Relaxed structures: amorphous Hf59Si29Y12 oxide

A learned potential made each cell by melting and quenching, and DFT then relaxed it at 0 K.

A cell of the glass, with its volume free (Hf20O66Si10Y4), relaxed in r2SCAN+rVV10:
100
Lattice="10.9505 0 0 0 10.9505 0 0 0 10.9505" pbc="T T T"
O 5.321 10.362 0.045
O 10.841 10.707 0.014
O 7.716 2.377 0.142
O 1.697 3.572 0.202
Hf 10.683 4.296 0.218
O 7.015 4.858 0.242
O 10.386 2.29 0.406
Y 7.198 7.344 0.382
O 4.262 1.828 0.53
O 4.695 4.397 1.236
Hf 2.817 4.897 1.156
O 0.754 5.84 1.404
Hf 9.965 9.498 1.411
O 0.95 8.571 1.54
Si 5.227 9.836 1.609
O 2.204 0.499 1.677
Si 6.188 4.726 1.688
O 8.87 0.256 1.766
O 6.455 8.824 1.847
O 9.494 4.535 1.869
O 3.795 9.088 1.925
O 6.435 6.228 2.173
O 9.1 7.704 2.226
O 5.268 0.233 2.501
Hf 3.742 1.515 2.451
Y 8.653 2.338 2.591
O 2.671 3.287 2.672
Hf 2.079 9.706 2.75
O 6.654 3.623 2.818
O 3.082 6.043 2.963
Hf 10.047 6.065 3.079
O 10.943 10.134 3.187
Y 6.98 7.68 3.763
O 2.931 0.085 4.06
O 9.895 2.905 4.225
Hf 2.472 4.434 4.231
Si 3.493 7.101 4.155
O 7.373 1.574 4.282
O 0.524 5.098 4.287
O 8.351 5.817 4.288
O 2.31 8.236 4.271
O 4.977 7.488 4.426
O 4.5 1.843 4.545
O 7.969 9.464 4.494
O 10.495 7.534 4.667
Hf 6.141 3.036 4.793
O 4.439 4.325 4.801
Hf 9.976 9.505 4.762
Si 4.061 0.375 5.186
O 5.314 10.372 5.339
O 2.919 6.194 5.488
Hf 7.229 0.013 5.701
Hf 10.66 3.72 5.732
O 9.297 0.158 5.849
O 1.987 3.428 5.85
Si 7.946 5.6 5.9
O 6.543 4.697 6.014
Hf 1.172 7.486 5.983
O 0.481 9.481 6.18
O 7.544 7.096 6.387
O 9.115 4.691 6.521
O 3.262 0.507 6.627
O 0.19 1.921 6.634
O 6.464 1.911 6.662
Hf 4.412 5.095 6.681
O 0.677 5.738 7.021
Hf 2.048 2.099 7.342
O 2.445 8.099 7.37
O 7.238 9.862 7.366
Hf 10.353 0.135 7.529
O 5.109 6.709 7.474
O 4.436 3.218 7.611
Hf 6.545 8.139 7.937
Si 5.859 2.484 8.075
Hf 2.807 9.938 8.156
O 2.982 5.519 8.251
O 4.617 9.163 8.283
O 1.245 0.481 8.4
Si 1.375 5.144 8.373
O 10.091 9.262 8.374
O 1.322 3.523 8.526
O 9.171 1.057 8.757
O 6.796 3.591 8.826
Hf 3.828 7.31 9.085
O 5.669 1.304 9.16
O 8.103 7.6 9.158
O 3.29 0.458 9.593
Si 9.258 8.659 9.562
O 0.645 5.759 9.689
O 2.312 8.666 9.77
O 9.159 4.326 9.871
O 5.641 7.452 9.886
Si 7.696 3.74 10.183
Si 4.702 0.757 10.341
O 8.471 9.665 10.635
Hf 9.028 0.838 10.705
O 10.184 7.913 10.686
Y 1.431 1.312 10.761
O 3.049 6.43 10.834
Hf 1.205 7.413 10.911

A cell of the glass, with its volume free (Hf20O66Si10Y4), relaxed in r2SCAN+rVV10:
100
Lattice="10.8679 0 0 0 10.8679 0 0 0 10.8679" pbc="T T T"
Hf 3.906 0.535 0.121
O 0.179 5.316 0.063
Hf 9.065 5.301 0.233
Si 8.996 8.67 0.212
O 5.91 0.402 0.397
O 8.198 7.24 0.511
Hf 3.748 7.542 0.515
O 5.941 3.442 0.628
Hf 7.248 1.881 1.119
O 3.983 2.231 1.226
Y 0.957 9.671 1.188
O 1.941 7.463 1.308
O 8.859 9.708 1.405
O 4.552 5.921 1.492
O 2.469 4.106 1.925
O 3.098 0.021 1.957
O 4.819 8.464 2.008
Hf 2.111 2.041 2.071
Y 1.039 5.664 2.088
O 9.625 5.307 2.223
O 8.777 1.846 2.309
Hf 4.622 3.837 2.322
O 0.513 0.709 2.385
O 6.61 4.905 2.761
O 6.071 2.111 2.887
Hf 5.623 6.789 3.07
O 7.596 7.31 3.131
O 10.464 8.502 3.117
O 6.847 10.485 3.158
Hf 8.427 9.168 3.321
Hf 3.97 9.659 3.413
O 2.093 9.132 3.562
Hf 10.052 1.495 3.69
O 3.411 2.619 3.748
Hf 8.351 5.339 3.695
O 0.88 2.741 3.815
Si 6.133 0.859 3.94
O 4.479 5.278 4.072
Si 0.834 8.321 4.139
O 1.216 6.726 4.228
O 4.672 0.324 4.389
O 9.322 10.634 4.418
O 9.026 3.464 4.508
O 4.947 8.167 4.544
Si 2.202 2.889 4.811
O 9.591 6.037 5.128
O 6.139 3.513 5.266
Si 5.439 4.945 5.346
O 6.62 6.119 5.264
O 6.897 1.093 5.398
O 2.135 4.373 5.38
O 7.741 8.885 5.351
O 0.617 8.932 5.611
O 2.092 1.693 5.901
Hf 0.738 5.658 5.929
O 9.712 1.562 6.036
Si 9.403 3.132 6.06
Hf 6.057 8.161 6.276
Hf 8.352 10.632 6.294
O 10.505 4.153 6.665
O 4.786 4.945 6.808
O 3.282 10.272 6.846
Hf 6.177 2.419 6.92
Si 2.97 0.973 7.072
Y 8.661 5.871 7.103
Si 0.121 8.783 7.132
O 4.342 1.856 7.18
O 8.204 3.498 7.164
O 10.539 7.186 7.251
O 4.278 7.726 7.391
O 9.76 9.774 7.399
O 6.595 9.698 7.461
O 1.786 5.726 7.662
O 6.931 6.982 7.7
O 7.563 1.054 7.878
Hf 3.667 5.904 8.139
O 1.335 8.825 8.205
O 2.077 0.96 8.46
Hf 3.344 9.175 8.558
O 6.416 3.089 8.938
O 10.644 2.174 9.124
Hf 8.707 2.402 9.108
O 4.644 10.761 9.134
O 9.186 6.046 9.194
Hf 6.674 10.632 9.344
Y 0.601 6.808 9.383
O 4.413 4.753 9.602
O 2.875 7.146 9.567
Hf 6.987 7.29 9.645
Si 0.939 1.151 9.652
O 8.021 9.109 9.798
Si 5.84 4.153 10.04
O 5.284 8.143 9.978
O 6.876 5.393 10.218
O 8.085 0.957 10.296
O 0.308 10.7 10.255
O 2.985 9.528 10.655
O 8.525 3.383 10.843
O 10.501 8.245 10.768
O 1.948 1.687 10.863

A cell of the glass, with its volume free (Hf20O66Si10Y4), relaxed in r2SCAN+rVV10:
100
Lattice="10.7976 0 0 0 10.7976 0 0 0 10.7976" pbc="T T T"
O 0.687 3.798 0.098
Si 6.276 6.435 0.148
Si 1.013 2.194 0.232
Hf 3.033 7.407 0.204
Si 5.061 0.048 0.311
O 9.384 9.021 0.383
O 6.06 9.528 0.475
O 4.853 6.777 0.817
O 7.625 7.06 0.838
O 2.463 2.181 0.933
Si 10.693 8.196 0.877
Hf 2.684 4.302 0.986
Hf 6.568 3.308 1.067
O 4.555 3.582 1.164
O 0.004 1.558 1.327
Hf 9.342 0.113 1.454
O 10.297 6.813 1.647
O 2.852 8.804 1.578
O 2.254 6.118 1.712
O 4.692 0.199 1.884
O 8.349 2.105 1.878
O 0.399 9.479 1.858
O 7.039 4.805 2.356
O 7.738 10.344 2.495
Hf 5.887 9.412 2.637
O 1.314 3.869 2.709
Hf 8.379 6.436 2.653
Y 3.727 1.94 2.844
Si 1.829 9.175 2.783
Hf 10.215 2.872 2.915
O 6.034 2.392 3.029
O 9.729 4.839 3.124
Hf 0.856 5.931 3.231
O 6.85 7.703 3.164
O 9.742 0.841 3.507
O 2.413 10.401 3.646
O 1.339 7.962 3.722
Hf 7.516 1.19 3.78
O 4.201 3.957 3.767
O 9.44 7.687 3.88
O 4.63 8.547 3.979
Hf 6.339 4.127 4.225
O 5.925 10.733 4.278
O 8.16 3.114 4.394
O 2.554 6.006 4.454
O 7.747 5.719 4.701
O 3.578 1.403 4.927
O 10.576 2.832 4.922
Si 3.688 5.014 4.884
O 5.175 5.731 5.049
Hf 6.268 7.436 5.061
Hf 3.955 10.153 5.124
O 0.203 5.7 5.17
Si 9.318 8.441 5.293
Hf 9.437 4.565 5.364
O 7.771 8.919 5.463
O 10.425 9.606 5.522
Hf 10.15 0.808 5.561
O 8.194 0.737 5.744
O 5.997 3.243 6.095
Y 1.626 7.403 6.112
O 3.236 4.091 6.156
O 5.409 8.759 6.342
O 9.576 7.386 6.538
Hf 4.276 2.31 6.62
O 2.776 9.42 6.603
O 4.923 0.36 6.827
O 3.539 6.686 6.892
Hf 6.906 10.281 6.969
O 6.995 6.823 7.107
O 0.13 1.405 7.24
O 8.794 4.954 7.299
Si 8.565 6.602 7.566
O 2.704 1.202 7.77
O 1.26 6.127 7.859
Hf 5.07 7.514 8.01
Hf 3.074 4.988 8.063
O 8.226 9.391 8.149
O 7.079 1.225 8.191
Si 1.306 1.935 8.203
O 1.506 3.529 8.29
Y 6.469 4.051 8.343
Hf 3.735 10.234 8.319
O 4.436 3.211 8.394
O 4.972 5.595 8.544
O 5.716 9.621 8.643
O 9.02 6.874 9.099
O 3.534 8.279 9.194
Y 0.218 5.633 9.544
O 6.379 7.362 9.603
O 0.875 1.348 9.681
Si 7.396 1.38 9.74
Hf 7.717 8.844 9.936
O 7.75 2.922 10.031
O 2.643 5.458 10.089
O 3.765 0.063 10.196
O 8.331 0.242 10.426
O 6.512 4.895 10.548
O 0.92 7.703 10.529
O 6.028 1.342 10.738

A cell of the glass, with its volume free (Hf20O66Si10Y4), relaxed in r2SCAN+rVV10:
100
Lattice="10.788 0 0 0 10.788 0 0 0 10.788" pbc="T T T"
O 4.452 2.957 0.046
O 1.668 4.235 0.132
Si 0.751 9.045 0.107
O 2.106 8.193 0.208
O 9.962 4.173 0.318
O 7.217 4.045 0.461
Hf 6.153 8.08 0.556
Hf 2.258 6.121 0.688
O 10.289 8.197 0.697
Si 10.105 2.65 0.794
Hf 5.32 4.857 0.814
O 1.078 10.328 1.026
Y 3.372 9.844 1.072
O 0.781 2.01 1.252
Hf 2.699 2.889 1.3
O 4.324 7.808 1.504
O 6.779 1.22 1.655
O 3.504 1.021 1.891
O 3.43 4.877 1.895
O 8.918 10.575 2.001
Hf 7.339 3.017 2.195
O 6.513 6.462 2.181
O 0.937 6.577 2.175
Si 10.512 7.628 2.248
O 9.465 2.458 2.313
O 6.359 9.195 2.356
Hf 10.655 0.418 2.577
O 5.557 3.773 2.599
O 9.084 7.013 2.575
O 0.167 8.959 3.141
Si 7.853 6.168 3.152
O 2.626 2.827 3.289
O 8.216 4.591 3.341
Hf 7.248 10.749 3.314
Hf 4.984 8.086 3.425
O 3.302 9.337 3.386
Hf 3.452 1.065 3.912
O 7.598 2.074 4.047
O 1.493 0.364 4.144
Y 3.955 4.399 4.118
O 5.483 0.748 4.204
O 9.966 1.027 4.471
O 4.661 6.455 4.484
O 7.487 6.805 4.591
Hf 1.634 8.981 4.633
Hf 9.469 3.207 4.704
O 8.2 9.742 4.68
O 10.373 5.015 4.925
O 1.365 7.078 5.015
O 5.569 9.023 5.124
O 4.042 2.424 5.4
O 0.538 2.675 5.519
Hf 6.266 2.185 5.553
O 5.85 4.254 5.554
O 2.241 4.64 5.58
Si 0.91 5.616 5.586
Si 0.448 0.995 5.668
Hf 6.211 6.154 5.878
O 3.148 9.48 6.027
O 0.31 9.919 5.957
O 8.258 3.076 6.279
Si 4.656 8.993 6.44
Hf 8.875 10.102 6.448
O 7.292 0.817 6.636
O 1.906 1.054 6.619
Hf 2.455 2.99 6.908
O 10.087 1.009 7.032
O 4.911 7.453 6.97
O 0.67 5.864 7.23
O 8.858 8.318 7.278
O 5.106 9.974 7.693
O 6.848 5.956 7.8
O 3.238 5.51 7.917
O 2.27 8.005 7.89
Y 1.75 10.059 7.89
Hf 8.513 1.842 8.041
Si 1.941 6.486 8.097
O 4.058 2.483 8.159
O 1.17 3.282 8.356
O 9.086 3.734 8.637
Hf 4.941 6.286 8.724
O 8.525 10.567 8.651
O 6.568 1.923 9.206
O 5.675 4.329 9.182
Hf 9.19 8.343 9.181
Si 4.707 9.755 9.25
Si 5.146 2.776 9.31
Hf 0.131 4.574 9.377
Hf 7.769 5.008 9.439
O 9.278 6.322 9.429
O 0.208 9.343 9.387
O 3.224 10.336 9.533
O 1.262 6.275 9.583
O 4.913 8.157 9.554
O 6.442 6.334 10.414
O 9.365 1.704 10.479
O 3.969 5.877 10.451
O 7.82 8.791 10.532
O 5.51 10.181 10.624
Y 7.687 0.253 10.724

A cell of the glass, with its volume free (Hf20O66Si10Y4), relaxed in r2SCAN+rVV10:
100
Lattice="10.8696 0 0 0 10.8696 0 0 0 10.8696" pbc="T T T"
Hf 4.962 4.93 0.047
O 8.498 10.781 0.015
O 9.781 2.082 0.225
Si 9.717 3.732 0.385
Si 9.854 7.565 0.418
O 0.249 8.558 0.393
O 5.452 0.903 0.619
Si 3.949 1.401 0.626
O 4.02 3.058 0.61
O 6.63 5.75 0.956
O 10.055 6.158 1.148
O 8.42 7.921 1.176
O 3.59 5.528 1.391
Hf 9.346 0.634 1.703
O 1.538 2.58 1.71
O 3.137 0.645 1.851
O 9.061 4.026 1.885
Y 1.992 8.912 1.927
O 0.56 10.853 1.878
Hf 8.305 6.017 2.166
Si 1.646 1.088 2.402
O 7.747 1.817 2.385
Si 3.775 6.031 2.886
O 1.013 7.283 2.858
O 3.802 7.642 2.866
O 5.28 10.028 2.987
O 8.391 10.189 2.954
O 10.196 1.84 3.225
Hf 6.628 0.459 3.487
O 5.145 5.425 3.508
O 9.398 7.151 3.674
Hf 8.821 3.189 3.758
O 10.578 4.939 3.751
O 6.922 7.342 3.85
Y 1.328 3.531 3.854
O 7.621 4.877 3.879
O 2.676 5.375 3.935
Si 0.033 6.54 3.852
O 1.565 1.329 4.023
O 2.447 9.691 4.014
Hf 4.23 9.032 4.318
Si 6.414 5.891 4.383
Hf 8.497 8.798 4.478
O 5.273 1.547 4.596
O 8.084 1.532 4.82
O 10.272 9.771 4.969
O 6.971 9.953 5.106
Hf 10.542 0.905 5.186
O 0.543 6.856 5.421
O 10.268 2.944 5.494
O 3.203 7.724 5.703
O 1.743 3.98 5.931
O 6.061 5.776 5.929
Hf 2.331 5.925 5.881
Si 4.88 0.977 6.046
Y 1.408 9.134 6.008
O 4.603 10.222 6.004
Si 7.793 1.707 6.425
O 1.076 0.553 6.541
O 8.26 8.19 6.484
O 7.587 3.261 6.681
O 6.392 0.937 6.825
O 9.091 0.85 6.956
O 3.769 1.672 6.965
Hf 6.57 9.63 7.115
Hf 0.166 3.792 7.277
O 9.528 5.131 7.375
O 3.605 5.663 7.51
Hf 9.404 7.085 7.721
Hf 5.615 6.02 7.824
O 5.498 8.054 7.765
O 0.166 8.344 7.774
O 1.156 5.581 7.888
Hf 2.312 0.964 8.115
O 2.58 9.785 8.131
O 7.544 6.231 8.429
O 9.747 2.796 8.486
O 1.487 2.781 8.612
Hf 7.927 3.932 8.588
O 7.853 10.068 8.582
O 5.185 10.478 8.647
Si 2.508 5.877 8.731
Hf 9.339 0.908 9.141
O 5.881 4.354 9.089
O 0.367 0.093 9.23
O 7.466 1.88 9.247
O 2.468 7.407 9.173
Hf 4.217 8.793 9.418
Hf 1.097 9.093 9.434
O 9.38 7.492 9.719
O 4.966 6.698 9.828
O 2.977 4.824 9.861
Hf 6.577 0.123 10.043
O 2.945 1.29 10.166
O 8.629 4.471 10.338
Y 7.087 7.451 10.352
Hf 1.977 3.219 10.573
O 5.823 9.118 10.639
O 2.783 9.319 10.741
O 0.334 4.212 10.838

A cell of the glass, with its volume free (Hf20O64Si9Y4), relaxed in r2SCAN+rVV10:
97
Lattice="10.6738 0 0 0 10.6738 0 0 0 10.6738" pbc="T T T"
O 10.042 7.533 0.124
O 1.257 3.873 0.286
O 4.201 9.895 0.421
Si 7.144 3.948 0.513
O 3.18 2.163 0.69
O 6.778 5.558 0.656
O 3.65 7.237 0.796
O 1.362 8.776 0.769
O 10.032 1.436 0.973
O 5.717 3.302 1.103
O 7.579 0.517 1.49
Si 4.227 3.024 1.558
O 8.251 3.457 1.57
O 3.505 4.546 1.58
Hf 1.235 1.704 1.696
Si 1.837 4.583 1.659
Hf 3.154 9.129 1.813
Hf 7.833 9.261 1.827
O 1.258 5.987 2.076
Y 5.11 6.146 2.112
Hf 10.619 7.568 2.232
O 6.142 8.207 2.224
O 8.557 7.207 2.436
O 1.956 0.105 2.455
Hf 8.604 1.793 2.508
O 9.816 9.473 2.458
O 1.568 3.422 2.793
O 4.229 2.485 3.076
O 4.494 10.201 3.328
O 10.483 1.396 3.357
O 4.115 7.822 3.374
O 1.484 8.446 3.397
Si 5.464 8.863 3.562
O 6.935 10.004 3.744
O 7.121 2.177 3.917
O 6.373 5.589 3.928
Hf 0.44 10.226 3.995
Hf 5.407 1.141 4.147
O 3.537 5.535 4.242
O 10.395 6.872 4.158
Hf 8.427 6.493 4.423
Y 2.763 3.541 4.763
O 9.058 4.661 4.837
Hf 1.761 6.89 4.809
O 6.009 8.205 4.978
O 9.556 9.978 5.242
O 1.904 0.044 5.414
Hf 4.996 6.401 5.382
O 4.305 2.162 5.539
Y 7.101 3.787 5.465
O 1.262 5.062 5.475
O 0.982 2.435 5.846
Hf 7.4 9.663 5.805
O 6.02 0.435 5.981
O 3.353 7.457 6.095
O 8.59 7.884 6.051
O 7.168 6.036 6.222
O 0.937 8.214 6.203
Hf 10.38 4.022 6.358
Si 1.407 1.052 6.592
O 8.763 2.786 6.653
O 4.864 4.935 6.689
Hf 10.017 9.123 7.212
O 6.291 2.855 7.283
Hf 4.698 1.357 7.418
Si 7.572 7.174 7.413
O 6.523 8.456 7.415
Hf 2.618 8.733 7.439
O 8.375 10.485 7.43
O 0.418 0.167 7.499
O 10.018 5.464 7.627
O 2.57 1.542 7.653
O 3.991 10.11 7.66
Hf 7.819 1.684 8.113
O 0.989 3.612 8.328
O 8.842 7.689 8.424
Hf 5.58 4.453 8.518
O 6.9 6.192 8.671
O 0.913 8.573 8.711
O 6.124 0.702 8.77
O 4.26 2.885 8.841
O 3.69 7.855 8.908
O 9.43 1.865 9.212
Hf 2.362 2.645 9.394
Hf 0.194 5.14 9.377
Y 5.479 9.392 9.398
O 7.103 3.462 9.628
O 4.263 5.396 9.686
O 1.775 6.275 9.766
Si 3.321 6.674 9.976
O 9.979 9.999 10.038
Si 10.281 0.916 10.126
O 1.236 1.129 10.191
Hf 8.119 6.773 10.246
Si 0.335 8.723 10.213
O 9.214 5.112 10.394
O 7.311 8.609 10.663
